Relaxed structures: R-3 Mo3Te4(11-20) on I4/mmm TiAl3(101)

2 cells of Mo3Te4(11-20) on 8 of TiAl3(101), with [1-102] along [11-1]; the film is strained by +2.9% and −0.6% in the plane and −1.6% along its normal. The learned potential PET-MAD placed the film on the substrate, for up to three pairs of terminations. DFT then relaxed up to 6 Å on each side of the interface, with the rest of the substrate held and the rest of the film rigid, and the same atoms of each slab alone.

The interface (96 Al, 36 Mo, 48 Te and 32 Ti atoms), relaxed in r2SCAN+rVV10:
212
Lattice="-3.8156 9.3611 0 -13.3547 -4.6806 0 0 0 43.2" pbc="T T F"
Al -11.45 -1.14 6.974
Al -7.635 -1.14 6.974
Al -3.819 -1.14 6.974
Al -13.358 3.541 6.974
Al -9.543 3.541 6.974
Al -5.727 3.541 6.974
Al -1.911 3.541 6.974
Al -3.819 8.221 6.974
Al -13.358 -2.82 7.717
Al -9.542 -2.82 7.717
Al -15.265 1.861 7.717
Al -11.45 1.861 7.717
Al -7.634 1.861 7.717
Al -3.818 1.861 7.717
Al -9.542 6.541 7.717
Al -5.726 6.541 7.717
Ti -13.357 0.008 8.553
Ti -9.541 0.008 8.553
Ti -5.726 0.008 8.553
Ti -1.91 0.008 8.553
Ti -15.265 4.689 8.553
Ti -11.449 4.689 8.553
Ti -7.633 4.689 8.553
Ti -3.818 4.689 8.553
Al -11.449 -1.953 9.482
Al -7.634 -1.953 9.482
Al -13.357 2.728 9.482
Al -9.542 2.728 9.482
Al -5.726 2.728 9.482
Al -1.91 2.728 9.482
Al -7.634 7.408 9.482
Al -3.818 7.408 9.482
Al -13.356 -3.905 10.323
Al -15.264 0.776 10.323
Al -11.448 0.776 10.323
Al -7.633 0.776 10.323
Al -3.817 0.776 10.323
Al -13.356 5.457 10.323
Al -9.541 5.457 10.323
Al -5.725 5.457 10.323
Al -13.357 -1.157 11.185
Al -9.542 -1.157 11.185
Al -5.726 -1.157 11.185
Al -15.265 3.524 11.185
Al -11.45 3.524 11.185
Al -7.634 3.524 11.185
Al -3.818 3.524 11.185
Al -5.726 8.204 11.185
Ti -11.447 -3.11 12.048
Ti -13.355 1.57 12.048
Ti -9.539 1.57 12.048
Ti -5.723 1.57 12.048
Ti -1.908 1.57 12.048
Ti -11.447 6.251 12.048
Ti -7.631 6.251 12.048
Ti -3.816 6.251 12.048
Al -11.447 -0.381 12.919
Al -7.631 -0.381 12.919
Al -3.816 -0.381 12.919
Al -13.355 4.299 12.919
Al -9.539 4.299 12.919
Al -5.723 4.299 12.919
Al -1.908 4.299 12.919
Al -3.816 8.98 12.919
Al -13.355 -2.333 13.79
Al -9.539 -2.333 13.79
Al -15.262 2.348 13.79
Al -11.447 2.348 13.79
Al -7.631 2.348 13.79
Al -3.816 2.348 13.79
Al -9.539 7.028 13.79
Al -5.723 7.028 13.79
Al -5.729 0.407 14.639
Al -7.648 5.071 14.646
Al -13.349 0.41 14.687
Al -9.547 0.391 14.666
Al -1.903 0.403 14.665
Al -15.259 5.085 14.65
Al -11.463 5.077 14.656
Al -3.786 5.075 14.656
Ti -7.67 -1.553 15.543
Ti -5.717 3.126 15.503
Ti -7.635 7.815 15.501
Ti -3.82 7.808 15.526
Ti -11.44 -1.551 15.573
Ti -13.358 3.12 15.568
Ti -9.547 3.131 15.56
Ti -1.887 3.137 15.556
Al -5.73 5.825 16.32
Al -13.338 -3.5 16.4
Al -11.396 1.185 16.431
Al -7.662 1.163 16.388
Al -3.838 1.186 16.38
Al -13.371 5.86 16.419
Al -9.581 5.869 16.376
Al -15.273 1.205 16.466
Al -5.756 -0.72 17.185
Al -7.598 3.9 17.234
Al -15.285 4.013 17.248
Al -13.325 -0.695 17.259
Al -3.808 3.913 17.262
Al -11.47 3.961 17.264
Al -5.748 8.569 17.262
Al -9.557 -0.763 17.367
Al -7.636 6.59 18.008
Al -1.895 1.913 18.104
Al -5.78 1.961 18.106
Al -3.98 6.601 18.082
Al -11.412 -2.734 18.231
Al -13.222 1.884 18.222
Al -9.464 1.965 18.233
Al -11.513 6.622 18.194
Ti -9.481 4.673 18.927
Ti -3.894 -0.039 18.955
Ti -5.671 4.636 19.021
Ti -3.84 9.303 19.026
Ti -7.609 -0.034 19.058
Ti -13.395 4.629 19.143
Ti -1.919 4.58 19.074
Ti -11.447 -0.02 19.18
Al -15.312 2.55 19.408
Al -5.689 -1.914 19.618
Al -3.827 2.512 19.729
Al -11.387 2.944 19.773
Al -7.539 2.865 19.927
Al -6.048 7.287 19.901
Al -9.522 -2.105 20.077
Te -13.387 -1.956 20.137
Al -2.129 0.416 20.777
Te -5.777 0.267 21.144
Mo -13.587 2.45 21.401
Te -9.487 5.577 21.438
Te -16.365 3.598 21.478
Te -4.071 4.473 21.525
Mo -6.821 5.105 21.452
Te -10.947 1.308 21.738
Mo -14.126 5.039 21.955
Mo -11.763 4.202 22.215
Mo -7.699 7.62 22.166
Mo -5.137 6.89 22.492
Te -8.617 -2.428 22.838
Te -7.501 2.824 22.931
Te -14.349 0.378 23.058
Te -2.105 0.153 23.315
Mo -14.972 2.96 23.759
Mo -8.256 5.327 23.801
Mo -12.467 2.204 23.901
Mo -5.69 4.693 23.886
Te -11.962 -3.768 24.259
Te -5.461 -1.567 24.45
Mo -13.132 4.765 24.485
Mo -6.544 7.175 24.646
Te -10.555 3.961 24.828
Te -10.917 -0.038 24.948
Te -4.276 2.363 24.931
Te -3.902 6.44 24.997
Te -14.228 -1.292 26.266
Te -7.551 1.048 26.266
Te -13.874 2.781 26.283
Te -7.197 5.122 26.283
Mo -11.588 -2.105 26.595
Mo -4.91 0.235 26.595
Te -8.868 -2.702 26.787
Te -2.19 -0.362 26.787
Mo -12.38 0.478 27.236
Mo -5.703 2.819 27.236
Mo -9.809 -0.216 27.481
Mo -3.131 2.124 27.481
Te -12.291 -4.268 28.132
Te -5.614 -1.927 28.132
Te -10.59 2.345 28.128
Te -3.912 4.685 28.128
Mo -13.069 -1.707 28.775
Mo -6.391 0.633 28.775
Mo -10.496 -2.405 29.023
Mo -3.819 -0.065 29.023
Te -14.011 0.776 29.473
Te -7.333 3.117 29.473
Mo -11.29 0.18 29.66
Mo -4.612 2.52 29.66
Te -8.649 -0.632 29.991
Te -1.972 1.708 29.991
Te -12.825 4.651 29.974
Te -6.147 6.991 29.974
Te -11.977 -1.887 31.334
Te -5.3 0.453 31.334
Te -16.151 3.398 31.282
Te -9.473 5.739 31.282
Mo -13.523 2.573 31.632
Mo -6.846 4.914 31.632
Te -10.759 1.961 31.874
Te -4.081 4.301 31.874
Mo -14.319 5.179 32.281
Mo -7.642 7.519 32.281
Mo -11.739 4.498 32.525
Mo -5.062 6.839 32.525
Te -8.698 -2.311 33.218
Te -2.021 0.029 33.218
Te -14.176 0.411 33.216
Te -7.498 2.751 33.216
Mo -14.987 3.008 33.803
Mo -8.31 5.349 33.803
Mo -12.451 2.353 34
Mo -5.773 4.693 34
Te -12.069 -3.866 34.531
Te -5.392 -1.525 34.531
Mo -13.249 4.86 34.654
Mo -6.572 7.201 34.654
Te -10.593 4.12 35.114
Te -3.915 6.46 35.114
Te -13.807 2.766 36.341
Te -7.13 5.107 36.341

The strained slab of R-3 Mo3Te4(11-20) alone (36 Mo and 48 Te atoms), relaxed in r2SCAN+rVV10:
84
Lattice="-3.8156 9.3611 0 -13.3547 -4.6806 0 0 0 30.24" pbc="T T F"
Te -12.895 4.627 6.932
Te -6.218 6.967 6.932
Te -16.138 3.223 8.103
Te -9.461 5.563 8.103
Mo -13.471 2.542 8.568
Mo -6.793 4.883 8.568
Te -10.867 1.895 8.749
Te -4.19 4.235 8.749
Mo -14.322 5.006 9.201
Mo -7.644 7.346 9.201
Mo -11.709 4.381 9.52
Mo -5.032 6.722 9.52
Te -8.809 -2.432 10.002
Te -2.131 -0.092 10.002
Te -14.27 0.388 9.962
Te -7.593 2.728 9.962
Mo -15.038 2.913 10.72
Mo -8.361 5.253 10.72
Mo -12.472 2.225 11.014
Mo -5.795 4.566 11.014
Te -12.2 -3.908 11.282
Te -5.522 -1.567 11.282
Mo -13.281 4.787 11.625
Mo -6.603 7.127 11.625
Te -11.025 -0.083 11.913
Te -4.347 2.257 11.913
Te -10.623 4.026 12.007
Te -3.946 6.366 12.007
Te -14.34 -1.351 13.257
Te -7.663 0.989 13.257
Te -13.986 2.722 13.274
Te -7.309 5.062 13.274
Mo -11.7 -2.165 13.586
Mo -5.022 0.175 13.586
Te -8.98 -2.761 13.779
Te -2.302 -0.421 13.779
Mo -12.492 0.419 14.227
Mo -5.815 2.759 14.227
Mo -9.921 -0.276 14.472
Mo -3.244 2.065 14.472
Te -12.403 -4.327 15.123
Te -5.726 -1.987 15.123
Te -10.702 2.285 15.119
Te -4.024 4.626 15.119
Mo -13.181 -1.766 15.767
Mo -6.503 0.574 15.767
Mo -10.608 -2.464 16.014
Mo -3.931 -0.124 16.014
Te -14.123 0.717 16.464
Te -7.446 3.057 16.464
Mo -11.402 0.12 16.651
Mo -4.724 2.461 16.651
Te -8.761 -0.691 16.982
Te -2.084 1.649 16.982
Te -12.937 4.591 16.965
Te -6.26 6.932 16.965
Te -12.089 -1.946 18.326
Te -5.412 0.394 18.326
Te -16.263 3.339 18.273
Te -9.585 5.679 18.273
Mo -13.635 2.514 18.623
Mo -6.958 4.854 18.623
Te -10.871 1.902 18.865
Te -4.193 4.242 18.865
Mo -14.431 5.119 19.272
Mo -7.754 7.459 19.272
Mo -11.851 4.439 19.516
Mo -5.174 6.779 19.516
Te -8.81 -2.37 20.209
Te -2.132 -0.03 20.209
Te -14.288 0.351 20.208
Te -7.61 2.692 20.208
Mo -15.099 2.949 20.794
Mo -8.422 5.289 20.794
Mo -12.563 2.294 20.991
Mo -5.885 4.634 20.991
Te -12.181 -3.925 21.522
Te -5.504 -1.585 21.522
Mo -13.361 4.801 21.645
Mo -6.684 7.141 21.645
Te -10.705 4.061 22.105
Te -4.027 6.401 22.105
Te -13.919 2.707 23.332
Te -7.242 5.047 23.332

The interface (96 Al, 36 Mo, 48 Te and 32 Ti atoms), relaxed in r2SCAN+rVV10:
212
Lattice="-3.8156 9.3611 0 -13.3547 -4.6806 0 0 0 43.2" pbc="T T F"
Al -13.356 -4.346 6.751
Al -15.264 0.334 6.751
Al -11.448 0.334 6.751
Al -7.632 0.334 6.751
Al -3.817 0.334 6.751
Al -13.356 5.015 6.751
Al -9.54 5.015 6.751
Al -5.724 5.015 6.751
Ti -13.356 -1.523 7.54
Ti -9.541 -1.523 7.54
Ti -5.725 -1.523 7.54
Ti -15.264 3.157 7.54
Ti -11.449 3.157 7.54
Ti -7.633 3.157 7.54
Ti -3.817 3.157 7.54
Ti -5.725 7.838 7.54
Al -11.447 -3.459 8.362
Al -13.354 1.221 8.362
Al -9.539 1.221 8.362
Al -5.723 1.221 8.362
Al -1.907 1.221 8.362
Al -11.447 5.902 8.362
Al -7.631 5.902 8.362
Al -3.815 5.902 8.362
Al -11.447 -0.765 9.296
Al -7.631 -0.765 9.296
Al -3.816 -0.765 9.296
Al -13.355 3.916 9.296
Al -9.539 3.916 9.296
Al -5.723 3.916 9.296
Al -1.908 3.916 9.296
Al -3.816 8.596 9.296
Al -13.357 -2.712 10.135
Al -9.541 -2.712 10.135
Al -15.265 1.968 10.135
Al -11.449 1.968 10.135
Al -7.634 1.968 10.135
Al -3.818 1.968 10.135
Al -9.541 6.649 10.135
Al -5.726 6.649 10.135
Ti -13.355 0.017 11.014
Ti -9.539 0.017 11.014
Ti -5.724 0.017 11.014
Ti -1.908 0.017 11.014
Ti -15.263 4.698 11.014
Ti -11.447 4.698 11.014
Ti -7.631 4.698 11.014
Ti -3.816 4.698 11.014
Al -11.447 -1.937 11.872
Al -7.631 -1.937 11.872
Al -13.355 2.744 11.872
Al -9.539 2.744 11.872
Al -5.723 2.744 11.872
Al -1.908 2.744 11.872
Al -7.631 7.424 11.872
Al -3.816 7.424 11.872
Al -13.355 -3.888 12.743
Al -15.262 0.792 12.743
Al -11.447 0.792 12.743
Al -7.631 0.792 12.743
Al -3.816 0.792 12.743
Al -13.355 5.473 12.743
Al -9.539 5.473 12.743
Al -5.723 5.473 12.743
Al -13.355 -1.159 13.614
Al -9.539 -1.159 13.614
Al -5.723 -1.159 13.614
Al -15.262 3.522 13.614
Al -11.447 3.522 13.614
Al -7.631 3.522 13.614
Al -3.816 3.522 13.614
Al -5.723 8.202 13.614
Ti -11.444 -3.104 14.489
Ti -13.344 1.573 14.495
Ti -9.558 1.569 14.491
Ti -5.731 1.579 14.482
Ti -1.902 1.578 14.493
Ti -11.445 6.251 14.482
Ti -7.637 6.255 14.491
Ti -3.806 6.262 14.473
Al -3.812 -0.378 15.344
Al -9.569 4.276 15.34
Al -11.422 -0.386 15.371
Al -7.642 -0.383 15.361
Al -13.338 4.306 15.377
Al -5.746 4.319 15.361
Al -1.895 4.311 15.352
Al -3.82 8.986 15.351
Al -13.343 -2.312 16.235
Al -9.514 -2.312 16.236
Al -7.672 2.342 16.222
Al -15.241 2.404 16.234
Al -3.822 2.355 16.2
Al -9.532 7.034 16.225
Al -5.717 7.113 16.196
Al -11.46 2.363 16.281
Al -15.268 5.121 17.036
Al -3.794 5.059 17.038
Al -13.314 0.383 17.067
Al -9.541 0.39 17.143
Al -5.698 0.36 17.051
Al -1.904 0.427 17.111
Al -7.752 5.033 17.07
Al -11.423 5.055 17.102
Ti -5.734 3.08 17.896
Ti -1.93 3.137 17.933
Ti -11.421 -1.591 18.043
Ti -7.551 -1.578 17.983
Ti -7.65 7.788 18.012
Ti -3.791 7.842 17.997
Ti -9.577 3.088 18.051
Ti -13.364 3.157 18.147
Al -5.811 5.754 18.536
Al -15.239 1.136 18.717
Al -7.518 1.177 18.766
Al -3.921 1.174 18.824
Al -13.2 5.979 18.81
Al -11.465 1.153 18.918
Al -9.583 5.841 18.875
Al -13.515 -3.298 18.961
Al -15.296 4.72 19.538
Al -13.399 -0.52 19.62
Al -3.889 3.818 19.645
Al -1.963 -0.505 19.655
Al -7.517 3.888 19.659
Al -9.321 -0.77 19.758
Al -5.811 -0.66 19.839
Al -11.424 4.265 19.932
Te -4.109 6.507 20.403
Te -9.264 1.872 20.796
Te -7.83 6.111 21.285
Mo -10.631 6.616 21.486
Te -14.314 3.378 21.581
Mo -3.726 8.983 21.619
Te -2.654 0.415 22.025
Te -9.548 -2.007 22.07
Mo -9.759 4.256 22.339
Mo -12.25 4.918 22.608
Mo -2.867 6.529 22.68
Mo -5.514 7.218 22.677
Te -6.038 -0.413 22.878
Te -12.713 -2.789 23.005
Te -4.718 4.641 23.339
Te -11.481 2.378 23.394
Mo -9.037 6.434 23.819
Mo -15.652 4.108 23.977
Mo -7.744 -2.255 24.077
Mo -1.035 0.05 24.167
Te -8.067 3.914 24.516
Te -14.6 1.635 24.769
Mo -10.763 4.585 24.802
Mo -4.075 6.9 24.885
Te -9.137 0.063 25.142
Te -2.445 2.392 25.14
Te -6.742 7.652 25.123
Te -13.38 5.389 25.191
Te -12.523 -1.012 26.479
Te -5.846 1.329 26.479
Te -16.693 4.276 26.495
Te -10.016 6.616 26.495
Mo -15.164 -0.198 26.808
Mo -8.487 2.142 26.808
Te -11.207 2.738 27
Te -4.529 5.079 27
Mo -7.694 -0.442 27.449
Mo -1.017 1.898 27.449
Mo -10.266 0.253 27.694
Mo -3.588 2.593 27.694
Te -9.485 -2.308 28.341
Te -2.808 0.032 28.341
Te -14.46 1.964 28.345
Te -7.783 4.304 28.345
Mo -13.683 -0.597 28.988
Mo -7.006 1.743 28.988
Mo -9.578 2.442 29.236
Mo -2.901 4.782 29.236
Te -12.741 -3.08 29.686
Te -6.064 -0.74 29.686
Mo -8.785 -0.143 29.873
Mo -2.107 2.197 29.873
Te -11.425 0.668 30.204
Te -4.748 3.009 30.204
Te -11.065 4.747 30.187
Te -4.388 7.087 30.187
Te -14.775 -0.417 31.547
Te -8.097 1.924 31.547
Te -14.417 3.659 31.495
Te -7.739 5.999 31.495
Mo -17.044 4.484 31.845
Mo -10.367 6.824 31.845
Te -9.316 -1.924 32.087
Te -2.638 0.416 32.087
Mo -9.571 4.219 32.494
Mo -2.893 6.559 32.494
Mo -12.15 4.899 32.738
Mo -5.473 7.24 32.738
Te -12.576 -2.715 33.429
Te -5.899 -0.374 33.429
Te -11.377 2.347 33.431
Te -4.699 4.688 33.431
Mo -15.58 4.049 34.016
Mo -8.903 6.389 34.016
Mo -7.624 -2.316 34.213
Mo -0.946 0.024 34.213
Te -14.683 1.562 34.744
Te -8.005 3.902 34.744
Mo -10.641 4.537 34.867
Mo -3.964 6.877 34.867
Te -13.297 5.278 35.327
Te -6.62 7.618 35.327
Te -16.76 4.291 36.554
Te -10.082 6.631 36.554
